Relaxed crystal structures

GdZrSb (I4/mmm), relaxed in r2SCAN+rVV10:
{"group": "I4/mmm", "cell": {"a": 4.267, "c": 16.85}, "sites": [["Gd", "4e", 0, 0, 0.1787], ["Zr", "4c", 0, 0.5, 0], ["Sb", "4e", 0, 0, 0.3709]]}

Ti2Sb (I4/mmm), relaxed in r2SCAN+rVV10:
{"group": "I4/mmm", "cell": {"a": 3.942, "c": 14.535}, "sites": [["Ti", "4e", 0, 0, 0.1683], ["Ti", "4c", 0, 0.5, 0], ["Sb", "4e", 0, 0, 0.3583]]}

ThTiSb (I4/mmm), relaxed in r2SCAN+rVV10:
{"group": "I4/mmm", "cell": {"a": 4.403, "c": 15.734}, "sites": [["Th", "4e", 0, 0, 0.1662], ["Ti", "4c", 0, 0.5, 0], ["Sb", "4e", 0, 0, 0.3772]]}

ThTiSb (I4/mmm), no spin, relaxed in r2SCAN+rVV10:
{"group": "I4/mmm", "cell": {"a": 4.271, "c": 16.458}, "sites": [["Th", "4e", 0, 0, 0.1751], ["Ti", "4c", 0, 0.5, 0], ["Sb", "4e", 0, 0, 0.3822]]}

ThHfSb (I4/mmm), relaxed in r2SCAN+rVV10:
{"group": "I4/mmm", "cell": {"a": 4.33, "c": 16.923}, "sites": [["Th", "4e", 0, 0, 0.1769], ["Hf", "4c", 0, 0.5, 0], ["Sb", "4e", 0, 0, 0.3762]]}

PaZrSb (I4/mmm), relaxed in r2SCAN+rVV10:
{"group": "I4/mmm", "cell": {"a": 4.29, "c": 16.251}, "sites": [["Pa", "4e", 0, 0, 0.1742], ["Zr", "4c", 0, 0.5, 0], ["Sb", "4e", 0, 0, 0.3676]]}

Th2Sb (I4/mmm), relaxed in PBE:
{"group": "I4/mmm", "cell": {"a": 4.613, "c": 17.297}, "sites": [["Th", "4e", 0, 0, 0.1719], ["Th", "4c", 0, 0.5, 0], ["Sb", "4e", 0, 0, 0.3593]]}

ThMgSb (I4/mmm), relaxed in PBE:
{"group": "I4/mmm", "cell": {"a": 4.502, "c": 15.997}, "sites": [["Th", "4e", 0, 0, 0.1675], ["Mg", "4c", 0, 0.5, 0], ["Sb", "4e", 0, 0, 0.3662]]}

CeZrSb (I4/mmm), relaxed in r2SCAN+rVV10:
{"group": "I4/mmm", "cell": {"a": 4.346, "c": 17.27}, "sites": [["Ce", "4e", 0, 0, 0.1781], ["Zr", "4c", 0, 0.5, 0], ["Sb", "4e", 0, 0, 0.3762]]}

PuZrSb (I4/mmm), relaxed in r2SCAN+rVV10:
{"group": "I4/mmm", "cell": {"a": 4.286, "c": 17.079}, "sites": [["Pu", "4e", 0, 0, 0.1812], ["Zr", "4c", 0, 0.5, 0], ["Sb", "4e", 0, 0, 0.3744]]}

LuThSb (I4/mmm), relaxed in r2SCAN+rVV10:
{"group": "I4/mmm", "cell": {"a": 4.417, "c": 17.345}, "sites": [["Th", "4e", 0, 0, 0.1799], ["Lu", "4c", 0, 0.5, 0], ["Sb", "4e", 0, 0, 0.3726]]}
